Relaxed structures from a DFT study of an N dangling bond (backed by two Si) near the interface of Si3N4 on the polar faces of GaN

They can include metastable forms and reference structures, such as a clean host or a free molecule. Learned potentials proposed many of the starting structures, and made any amorphous part.

A reaction's end (Ga75H22N146Si50, charge +1), relaxed in r2SCAN:
293
Lattice="11.4786 0 0 -0.4415 11.4701 0 -0.2932 -0.2245 23.9293" pbc="T T T"
H 7.246 10.299 0.022
N 10.157 1.229 0.445
N 0.029 6.627 0.543
N 9.18 4.401 0.687
N 1.683 0.431 0.84
N 6.99 1.964 0.797
N 3.836 2.712 0.839
N 0.759 3.563 0.837
N 6.128 4.978 0.764
N 2.165 8.855 0.828
N 10.536 9.634 0.781
N 4.3 11.09 0.781
N 3.054 5.774 0.863
N 8.301 7.353 0.926
N 5.262 8.077 0.891
N 7.415 10.402 1.011
Ga 8.735 2.497 1.25
Ga 10.132 7.838 1.344
Ga 9.23 10.97 1.315
Ga 6.527 0.272 1.445
Ga 0.4 1.677 1.357
Ga 5.689 3.169 1.407
Ga 10.947 4.873 1.418
Ga 4.749 6.261 1.41
Ga 1.782 7.028 1.36
Ga 0.839 10.181 1.381
Ga 3.37 0.899 1.453
Ga 2.58 4.084 1.462
Ga 7.842 5.558 1.458
Ga 3.914 9.336 1.489
Ga 6.996 8.612 1.555
N 0.353 1.74 3.337
N 8.794 2.503 3.271
N 10.965 4.831 3.339
N 1.691 7.089 3.348
N 10.104 7.846 3.308
N 9.219 10.937 3.297
N 6.531 0.196 3.4
N 3.472 0.947 3.404
N 5.652 3.259 3.369
N 2.568 4.001 3.406
N 7.873 5.548 3.379
N 4.813 6.316 3.382
N 3.908 9.363 3.409
N 0.813 10.122 3.358
N 7.001 8.611 3.461
Ga 1.68 0.449 3.98
Ga 10.089 1.236 3.987
Ga 7.01 1.995 3.954
Ga 3.899 2.733 4.021
Ga 0.801 3.508 3.992
Ga 9.209 4.266 3.977
Ga 6.1 5.029 4.014
Ga 3.023 5.806 3.974
Ga -0.053 6.602 4.009
Ga 8.35 7.334 4.009
Ga 2.12 8.861 4.014
Ga 10.53 9.645 3.968
Ga 7.454 10.426 3.999
Ga 4.342 11.156 4.05
Ga 5.227 8.082 4.051
N 7.006 1.987 5.932
N 9.213 4.274 5.934
N 3.021 5.806 5.943
N 10.529 9.646 5.933
N 1.687 0.456 5.959
N 10.092 1.223 5.958
N 3.9 2.742 5.976
N 0.808 3.51 5.953
N 6.114 5.033 5.96
N -0.067 6.582 5.96
N 8.343 7.343 5.955
N 5.226 8.095 5.988
N 2.129 8.876 5.966
N 7.453 10.413 5.956
N 4.341 11.159 5.998
Ga 6.559 0.206 6.587
Ga 3.445 0.965 6.612
Ga 0.381 1.73 6.612
Ga 8.761 2.492 6.577
Ga 5.671 3.245 6.581
Ga 2.577 4.025 6.588
Ga 10.979 4.79 6.58
Ga 7.883 5.554 6.554
Ga 4.782 6.3 6.59
Ga 1.712 7.086 6.583
Ga 10.102 7.877 6.59
Ga 7.003 8.623 6.566
Ga 3.893 9.37 6.603
Ga 0.809 10.15 6.611
Ga 9.215 10.907 6.597
N 8.756 2.496 8.545
N 5.663 3.239 8.541
N 10.992 4.793 8.541
N 7.88 5.566 8.498
N 4.788 6.29 8.541
N 1.719 7.09 8.53
N 10.11 7.905 8.546
N 6.997 8.626 8.515
N 3.892 9.357 8.547
N 6.547 0.192 8.559
N 3.447 0.969 8.576
N 0.393 1.726 8.597
N 2.579 4.022 8.552
N 0.82 10.15 8.592
N 9.216 10.904 8.565
Ga 9.206 4.307 9.11
Ga 6.126 5.021 9.144
Ga -0.05 6.606 9.125
Ga 8.336 7.356 9.11
Ga 5.234 8.083 9.13
Ga 10.09 1.219 9.167
Ga 6.98 1.977 9.165
Ga 3.894 2.754 9.206
Ga 0.836 3.519 9.219
Ga 3.014 5.803 9.189
Ga 2.136 8.859 9.215
Ga 7.445 10.393 9.173
Ga 4.317 11.139 9.162
Ga 1.713 0.44 9.272
Ga 10.55 9.676 9.27
N 8.35 7.373 11.031
N 10.065 1.237 11.123
N 9.2 4.333 11.057
N 6.144 4.989 11.1
N 3.006 5.804 11.139
N -0.055 6.64 11.051
N 5.248 8.05 11.069
N 4.277 11.093 11.106
N 6.975 1.96 11.16
N 3.893 2.762 11.172
N 0.83 3.532 11.225
N 2.148 8.835 11.176
N 7.436 10.39 11.151
N 1.731 0.428 11.286
N 10.564 9.741 11.316
Ga 8.744 2.547 11.584
Ga 10.974 4.88 11.625
Ga 6.478 0.138 11.704
Ga 7.869 5.625 11.699
Ga 4.797 6.257 11.697
Ga 10.094 7.896 11.725
Ga 6.999 8.58 11.695
Ga 3.934 9.279 11.747
Ga 3.513 0.97 11.842
Ga 0.372 1.713 11.801
Ga 5.659 3.236 11.774
Ga 1.681 7.055 11.811
Ga 9.136 10.984 11.844
Ga 2.601 4.062 11.919
Ga 0.936 10.095 12.018
H 0.137 1.599 13.352
H 10.17 2.661 13.372
N 6.087 -0.047 13.529
H 3.896 1.164 13.46
N 9.173 2.884 13.537
N 10.825 5.195 13.582
N 8.086 5.745 13.625
N 5.009 6.1 13.593
N 9.993 7.8 13.623
N 6.985 8.262 13.584
N 1.407 7.129 13.736
N 4.061 8.678 13.739
N 5.563 3.145 13.847
N 2.933 4.275 13.796
N 9.026 -0.029 13.962
H 0.025 4.537 14.007
N 1.572 9.812 13.958
H 6.511 3.396 14.138
Si 9.209 4.623 14.098
H 4.269 9.615 14.119
Si 8.398 7.413 14.151
Si 5.491 7.605 14.193
Si 4.539 4.653 14.348
Si -0.205 6.849 14.271
Si 5.508 1.296 14.513
H 0.494 2.599 14.513
Si 2.393 8.333 14.483
H 9.316 10.913 14.496
Si 6.934 11.157 14.602
Si 8.835 1.632 14.781
N 7.228 1.395 15.207
N 0.546 3.385 15.163
Si 2.173 3.902 15.274
Si 0.893 10.582 15.256
N 1.51 0.795 15.494
N 9.186 4.278 15.737
N 10.67 10.622 15.687
N 3.36 2.722 15.837
N 4.639 0.433 15.89
N 10.106 1.81 15.93
N 5.693 7.643 15.901
N 8.464 7.849 15.853
N 6.582 10.173 15.922
N -0.397 6.775 16.012
N 4.697 4.821 16.077
Si 10.618 3.436 16.199
N 2.805 8.03 16.168
Si -0.094 0.774 16.306
Si 3.011 1.162 16.279
H 8.979 5.039 16.375
N 1.946 5.249 16.397
Si 7.034 8.584 16.443
Si 9.796 7.571 16.903
Si 4.376 7.914 16.902
N 1.294 10.017 16.895
Si 5.261 10.854 16.921
Si 4.53 3.328 16.973
H 6.409 2.043 17.054
Si 3.443 5.385 17.204
Si 0.497 5.747 17.159
Si -0.358 10.172 17.31
N 4.247 9.563 17.531
N 11.063 4.205 17.619
Si 2.513 9.153 17.61
N 5.684 2.343 17.708
H 6.81 6.028 17.836
N 2.582 1.342 17.922
N 10.298 8.897 17.945
N -0.137 0.293 18.016
N 9.392 6.416 18.087
N 4.065 6.686 18.1
N 6.848 0.113 18.166
N 3.488 3.987 18.188
N 7.084 8.76 18.151
H 2.061 0.593 18.353
N 0.601 6.739 18.589
H 8.703 2.131 18.753
Si 7.921 5.977 18.8
Si 2.667 2.719 18.936
Si 7.366 10.353 18.882
N 9.65 2.192 19.115
Si 10.057 3.874 19.067
Si 5.901 1.264 19.151
N 8.352 4.411 19.34
N 2.104 8.838 19.337
Si 10.363 0.669 19.43
Si 10.563 6.5 19.376
N 8.975 10.661 19.502
Si 6.499 8.116 19.722
Si 10.103 9.283 19.652
Si 4.276 6.266 19.829
N 4.971 -0.08 19.947
Si 1.602 7.257 19.947
N 1.296 3.016 19.965
N 3.818 2.283 20.109
N 10.928 4.967 20.079
N 5.425 4.889 20.163
N 7.494 6.849 20.248
N 2.563 5.848 20.27
N 9.893 7.757 20.319
N 4.891 7.913 20.272
N 6.637 9.745 20.317
N 6.399 2.462 20.364
Si 7.111 4.027 20.442
N 2.138 0.309 20.505
Si 1.125 4.642 20.618
N -0.032 9.877 20.599
Si 1.714 10.053 20.587
Si 3.772 0.726 20.797
Si 4.892 3.355 20.755
Si 4.776 9.725 20.806
N 10.987 0.922 21.141
Si 1.127 1.586 21.058
H -0.392 10.689 21.119
Si 8.689 7.36 21.476
H 0.162 8.223 21.522
N 0.701 7.358 21.561
N 3.134 9.868 21.678
Si 7.256 10.087 21.919
N 8.36 0.278 22.147
N 7.359 4.292 22.176
N 0.773 4.821 22.325
N 8.201 8.738 22.32
N 4.512 3.628 22.411
N 9.543 6.016 22.364
N 5.526 10.139 22.405
H 7.559 0.817 22.499
N 4.075 0.931 22.471
Si 9.799 1.25 22.505
N 1.673 2.292 22.538
N 10.118 3.026 22.52
H 5.49 6.113 22.561
Si -0.165 6.229 22.652
Si 8.966 4.387 22.84
Si 5.781 4.716 22.944
Si 3.425 2.398 23.048
Si 0.378 3.344 23.045
Si 4.048 10.82 22.962
H 1.93 8.629 23.735
H 10.171 9.395 23.689
H 7.952 7.281 23.845
H 5.008 7.908 23.801

A reaction's end (Ga75H22N146Si50, charge +1), relaxed in r2SCAN under constraints:
293
Lattice="11.4786 0 0 -0.4415 11.4701 0 -0.2932 -0.2245 23.9293" pbc="T T T"
H 7.25 10.283 0.02
N 10.157 1.234 0.438
N 0.026 6.632 0.541
N 9.179 4.407 0.686
N 1.683 0.434 0.848
N 6.989 1.965 0.788
N 3.834 2.714 0.839
N 0.756 3.568 0.836
N 6.125 4.979 0.768
N 2.165 8.856 0.825
N 10.536 9.635 0.778
N 4.297 11.092 0.778
N 3.049 5.775 0.88
N 8.299 7.353 0.926
N 5.262 8.078 0.889
N 7.415 10.401 1.008
Ga 8.732 2.498 1.252
Ga 9.229 10.971 1.314
Ga 6.53 0.272 1.443
Ga 0.394 1.681 1.36
Ga 5.691 3.168 1.411
Ga 10.943 4.875 1.423
Ga 4.755 6.264 1.416
Ga 1.771 7.035 1.369
Ga 10.127 7.842 1.35
Ga 0.837 10.178 1.382
Ga 3.374 0.901 1.458
Ga 2.575 4.075 1.47
Ga 7.841 5.559 1.465
Ga 3.915 9.337 1.488
Ga 6.996 8.613 1.561
N 0.355 1.736 3.333
N 8.795 2.5 3.266
N 10.965 4.828 3.34
N 1.691 7.083 3.347
N 10.105 7.841 3.309
N 9.22 10.933 3.292
N 6.535 0.192 3.395
N 3.473 0.943 3.403
N 5.654 3.255 3.367
N 2.568 3.999 3.406
N 7.873 5.544 3.381
N 4.811 6.31 3.38
N 3.91 9.358 3.405
N 0.815 10.118 3.354
N 7.002 8.606 3.463
Ga 1.681 0.444 3.985
Ga 10.09 1.231 3.989
Ga 7.013 1.99 3.96
Ga 3.902 2.73 4.026
Ga 0.8 3.504 3.998
Ga 9.209 4.261 3.984
Ga 6.101 5.024 4.021
Ga 3.022 5.801 3.987
Ga -0.055 6.596 4.018
Ga 8.351 7.329 4.019
Ga 2.123 8.856 4.016
Ga 10.529 9.641 3.972
Ga 7.457 10.422 4.004
Ga 4.347 11.15 4.05
Ga 5.229 8.078 4.056
N 7.011 1.978 5.93
N 9.218 4.265 5.935
N 3.024 5.795 5.948
N 10.53 9.636 5.931
N 1.692 0.446 5.956
N 10.094 1.214 5.952
N 3.906 2.737 5.973
N 0.811 3.5 5.952
N 6.118 5.025 5.961
N -0.064 6.571 5.963
N 8.347 7.334 5.959
N 5.229 8.084 5.989
N 2.134 8.862 5.963
N 7.458 10.404 5.955
N 4.349 11.148 5.991
Ga 6.565 0.198 6.594
Ga 3.455 0.956 6.605
Ga 0.381 1.72 6.616
Ga 8.766 2.483 6.586
Ga 5.677 3.235 6.589
Ga 2.579 4.013 6.599
Ga 10.983 4.777 6.594
Ga 7.888 5.543 6.566
Ga 4.786 6.289 6.6
Ga 1.714 7.074 6.594
Ga 10.107 7.866 6.602
Ga 7.007 8.615 6.575
Ga 3.897 9.36 6.606
Ga 0.812 10.136 6.608
Ga 9.219 10.901 6.606
N 8.766 2.485 8.542
N 5.674 3.227 8.542
N 11.001 4.771 8.549
N 7.888 5.552 8.505
N 4.792 6.274 8.547
N 1.721 7.071 8.537
N 7.002 8.614 8.52
N 3.897 9.342 8.546
N 6.558 0.181 8.557
N 3.466 0.957 8.558
N 0.395 1.707 8.591
N 2.581 4.002 8.558
N 10.117 7.888 8.554
N 0.823 10.126 8.577
N 9.222 10.896 8.569
Ga 9.214 4.288 9.134
Ga -0.048 6.581 9.145
Ga 8.341 7.342 9.121
Ga 5.239 8.068 9.136
Ga 1.73 0.421 9.233
Ga 10.09 1.214 9.19
Ga 6.998 1.967 9.182
Ga 3.906 2.739 9.209
Ga 0.84 3.489 9.242
Ga 6.135 5.007 9.156
Ga 3.017 5.783 9.198
Ga 2.14 8.841 9.217
Ga 7.452 10.383 9.185
Ga 4.33 11.125 9.163
Ga 10.554 9.665 9.277
N 8.352 7.365 11.037
N 10.064 1.23 11.143
N 9.21 4.325 11.065
N 6.151 4.975 11.11
N 3.006 5.775 11.147
N -0.053 6.602 11.07
N 5.25 8.029 11.074
N 4.297 11.072 11.102
N 1.784 0.381 11.203
N 6.995 1.948 11.154
N 3.906 2.743 11.168
N 0.835 3.463 11.248
N 2.151 8.808 11.176
N 7.442 10.378 11.158
N 10.566 9.727 11.312
Ga 6.491 0.139 11.705
Ga 8.765 2.552 11.691
Ga 10.978 4.833 11.673
Ga 7.88 5.613 11.715
Ga 4.799 6.235 11.701
Ga 10.1 7.88 11.729
Ga 7.001 8.572 11.699
Ga 3.936 9.264 11.738
Ga 3.524 0.946 11.838
Ga 0.383 1.595 11.811
Ga 5.674 3.212 11.771
Ga 1.682 7.029 11.818
Ga 2.603 4.024 11.923
Ga 9.139 10.98 11.874
Ga 0.937 10.086 11.999
H 0.335 0.815 13.247
H 10.961 2.781 13.248
H 3.798 1.119 13.436
N 6.098 -0.01 13.536
N 8.914 2.946 13.563
N 10.799 5.18 13.623
N 8.08 5.774 13.635
N 4.995 6.091 13.602
N 9.996 7.81 13.63
N 6.975 8.273 13.593
H 0.079 2.668 13.734
N 1.398 7.122 13.744
N 4.053 8.672 13.744
N 2.915 4.267 13.808
N 9.009 -0.003 13.946
N 5.556 3.13 13.861
N 1.566 9.813 13.948
H 6.522 3.382 14.1
H -0.018 4.533 14.079
Si 9.139 4.577 14.107
Si 8.396 7.42 14.149
H 4.26 9.612 14.118
Si 5.487 7.599 14.193
Si -0.221 6.83 14.272
Si 4.533 4.64 14.358
Si 5.555 1.317 14.549
Si 2.377 8.335 14.471
H 9.312 10.974 14.493
Si 6.943 11.166 14.614
Si 8.802 1.707 14.736
Si 0.875 10.612 15.219
N 7.217 1.369 15.276
Si 2.147 3.884 15.281
N 0.542 3.43 15.373
N 1.519 0.825 15.479
N 10.662 10.678 15.668
N 3.369 2.738 15.849
N 9.158 4.326 15.775
N 4.638 0.446 15.894
N 5.683 7.644 15.908
N 8.464 7.865 15.856
N 6.573 10.169 15.924
N 10.032 1.837 15.96
N -0.395 6.789 16.024
N 4.709 4.832 16.09
Si 10.568 3.465 16.233
N 2.792 8.038 16.177
Si -0.107 0.852 16.261
Si 3.021 1.174 16.274
H 8.983 5.124 16.373
N 1.963 5.292 16.401
Si 7.029 8.585 16.44
Si 9.8 7.597 16.9
Si 4.37 7.921 16.91
N 1.288 10.062 16.873
Si 5.264 10.868 16.911
Si 4.538 3.34 16.978
H 6.416 2.056 17.059
Si 3.457 5.394 17.212
Si 0.484 5.746 17.156
Si -0.371 10.231 17.285
N 4.23 9.579 17.519
Si 2.493 9.181 17.597
N 5.689 2.354 17.715
N 11.026 4.24 17.67
H 6.801 6.042 17.847
N 2.581 1.346 17.919
N 10.317 8.932 17.933
N -0.145 0.345 17.994
N 9.382 6.461 18.101
N 4.071 6.697 18.111
N 6.841 0.119 18.167
N 3.488 3.997 18.195
N 7.076 8.77 18.152
H 2.034 0.607 18.334
N 0.597 6.74 18.601
H 8.714 2.147 18.688
Si 7.916 6.003 18.805
Si 2.661 2.727 18.932
Si 7.367 10.364 18.876
N 9.621 2.211 19.143
Si 10.033 3.89 19.094
Si 5.902 1.276 19.15
N 2.091 8.857 19.325
Si 10.357 0.695 19.416
N 8.346 4.442 19.36
Si 10.555 6.531 19.378
N 8.976 10.681 19.491
Si 10.109 9.31 19.637
Si 6.498 8.135 19.723
Si 4.277 6.285 19.835
N 4.97 -0.067 19.947
Si 1.6 7.275 19.945
N 1.296 3.037 19.967
N 3.811 2.296 20.108
N 10.93 4.995 20.096
N 5.419 4.905 20.171
N 2.564 5.868 20.278
N 7.489 6.871 20.258
N 9.89 7.789 20.322
N 4.888 7.933 20.273
N 6.639 9.763 20.317
N 6.391 2.48 20.364
Si 7.102 4.045 20.45
N 2.135 0.327 20.501
Si 1.143 4.662 20.622
N -0.034 9.897 20.598
Si 1.709 10.072 20.581
Si 3.769 0.739 20.795
Si 4.884 3.369 20.755
Si 4.775 9.742 20.805
N 10.983 0.94 21.134
Si 1.122 1.601 21.055
H -0.396 10.706 21.12
Si 8.685 7.386 21.477
H 0.16 8.242 21.525
N 0.695 7.374 21.56
N 3.128 9.882 21.67
Si 7.253 10.107 21.919
N 8.354 0.296 22.144
N 7.354 4.304 22.182
N 0.772 4.833 22.326
N 8.197 8.758 22.326
N 4.504 3.639 22.412
N 9.543 6.029 22.355
N 5.521 10.152 22.402
H 7.557 0.833 22.508
N 4.071 0.941 22.47
Si 9.797 1.262 22.501
N 1.668 2.301 22.539
N 10.116 3.04 22.515
H 5.482 6.119 22.569
Si -0.169 6.243 22.654
Si 8.961 4.397 22.843
Si 3.422 2.405 23.05
Si 0.373 3.352 23.046
Si 5.777 4.722 22.951
Si 4.044 10.83 22.96
H 1.929 8.627 23.732
H 10.168 9.393 23.687
H 7.947 7.28 23.845
H 5.011 7.906 23.799
